Relaxed crystal structures

Ca3Al2N4 (C2/c), relaxed in HSE06:
{"group": "C2/c", "cell": {"a": 10.542, "b": 8.227, "c": 5.494, "beta": 92.11}, "sites": [["Ca", "4e", 0, 0.1007, 0.25], ["Ca", "8f", 0.116, 0.362, 0.5465], ["Al", "8f", 0.2048, 0.1189, 0.9122], ["N", "8f", 0.1222, 0.3189, 0.0192], ["N", "8f", 0.1632, 0.0734, 0.5818]]}

CaMg2Al2N4 (Cm), relaxed in HSE06:
{"group": "Cm", "cell": {"a": 11.273, "b": 3.26, "c": 8.018, "beta": 133.27}, "sites": [["Ca", "2a", 0, 0, 0], ["Mg", "2a", 0.1986, 0, 0.8388], ["Mg", "2a", 0.6691, 0, 0.4827], ["Al", "2a", 0.413, 0, 0.6149], ["Al", "2a", 0.8467, 0, 0.2091], ["N", "2a", 0.2858, 0, 0.6872], ["N", "2a", 0.4313, 0, 0.1894], ["N", "2a", 0.6267, 0, 0.9095], ["N", "2a", 0.8593, 0, 0.4542]]}

LiCaAl3N4 (I41/a), relaxed in HSE06:
{"group": "I4_1/a", "origin": 2, "cell": {"a": 11.135, "c": 12.818}, "sites": [["Li", "16f", 0.0155, 0.1039, 0.3159], ["Ca", "16f", 0.2323, 0.4942, 0.8151], ["Al", "16f", 0.0209, 0.09, 0.0591], ["Al", "16f", 0.0221, 0.0856, 0.5662], ["Al", "16f", 0.0337, 0.0797, 0.8088], ["N", "16f", 0.0604, 0.4202, 0.9314], ["N", "16f", 0.0651, 0.4069, 0.691], ["N", "16f", 0.0788, 0.4133, 0.1778], ["N", "16f", 0.0841, 0.4257, 0.4505]]}

Ca3Sb2 (Ia-3), relaxed in HSE06:
{"group": "Ia-3", "cell": {"a": 14.664}, "sites": [["Ca", "48e", 0.3864, 0.1501, 0.3819], ["Sb", "8b", 0.25, 0.25, 0.25], ["Sb", "24d", 0.9685, 0, 0.25]]}
